Relaxed crystal structures

Ca2InPN4 (Pmn21), relaxed in r2SCAN:
{"group": "Pmn2_1", "cell": {"a": 6.641, "b": 6.381, "c": 5.403}, "sites": [["Ca", "4b", 0.2456, 0.1755, 0], ["In", "2a", 0, 0.3606, 0.4841], ["P", "2a", 0, 0.6643, 0.9746], ["N", "2a", 0, 0.4245, 0.0901], ["N", "2a", 0, 0.6464, 0.6722], ["N", "4b", 0.2051, 0.8066, 0.0566]]}

Be2InSbN4 (Pmn21), relaxed in r2SCAN:
{"group": "Pmn2_1", "cell": {"a": 6.462, "b": 5.382, "c": 5.087}, "sites": [["Be", "4b", 0.2546, 0.1603, 0], ["In", "2a", 0, 0.3097, 0.5057], ["Sb", "2a", 0, 0.6915, 0.0024], ["N", "2a", 0, 0.3256, 0.0818], ["N", "2a", 0, 0.705, 0.6081], ["N", "4b", 0.2366, 0.8736, 0.157]]}
